Relaxed surfaces of GdCdSn (P-62m)

Miller indices refer to the conventional cell with roughly a = 7.5 Å, c = 4.5 Å. A slab's termination, or an adsorbate's site, needn't be the most stable one. Unless it was free, the lattice is the bulk crystal's, which may come from another functional.

A (30-32) slab (21 Cd, 21 Gd and 21 Sn atoms, net moment 156.2 μB), relaxed in r2SCAN:
63
Lattice="7.7735 0 0 0 18.9479 0 0 0 25.5721" pbc="T T F"
Sn 0.034 1.533 7.911
Cd 5.816 14.354 7.906
Cd 4.984 2.032 7.973
Sn 3.94 4.687 8.043
Sn 7.688 7.811 8.018
Gd 6.225 17.695 7.962
Gd 7.098 4.695 8.201
Cd 4.689 7.668 8.183
Gd 6.226 10.548 8.469
Cd 0.747 12.787 8.665
Gd 2.198 9.767 9.21
Sn 3.84 12.521 9.395
Cd 1.943 6.321 9.467
Sn 0.196 15.659 9.636
Gd 3.349 15.694 9.644
Sn 3.858 18.866 9.583
Gd 2.245 2.772 9.935
Cd 0.987 18.54 9.907
Cd 4.889 5.047 10.771
Gd 6.206 1.878 10.916
Gd 7.069 7.841 11.234
Sn 7.738 11.027 11.181
Cd 5.886 17.324 11.223
Sn 0.047 4.727 11.277
Sn 3.871 7.819 11.273
Cd 4.777 10.649 11.521
Gd 6.116 13.813 11.517
Gd 2.247 12.985 12.22
Cd 1.016 16.152 12.374
Sn 0.108 0 12.786
Gd 3.217 0 12.786
Sn 3.892 3.169 12.783
Cd 1.89 9.474 12.786
Sn 3.892 15.779 12.789
Cd 1.016 2.796 13.198
Gd 2.247 5.963 13.352
Gd 6.116 5.135 14.055
Cd 4.777 8.299 14.051
Cd 5.886 1.623 14.349
Sn 3.871 11.128 14.299
Gd 7.069 11.107 14.338
Sn 0.047 14.22 14.295
Sn 7.738 7.921 14.391
Gd 6.206 17.07 14.656
Cd 4.889 13.901 14.801
Gd 2.245 16.176 15.637
Cd 0.987 0.408 15.665
Sn 0.196 3.289 15.936
Gd 3.349 3.254 15.928
Sn 3.858 0.082 15.989
Cd 1.943 12.627 16.105
Sn 3.84 6.427 16.177
Gd 2.198 9.181 16.362
Cd 0.747 6.161 16.907
Gd 6.226 8.4 17.103
Cd 4.689 11.28 17.389
Gd 7.098 14.253 17.371
Sn 3.94 14.261 17.529
Gd 6.225 1.253 17.61
Sn 7.688 11.137 17.554
Cd 4.984 16.916 17.599
Cd 5.816 4.593 17.666
Sn 0.034 17.415 17.661
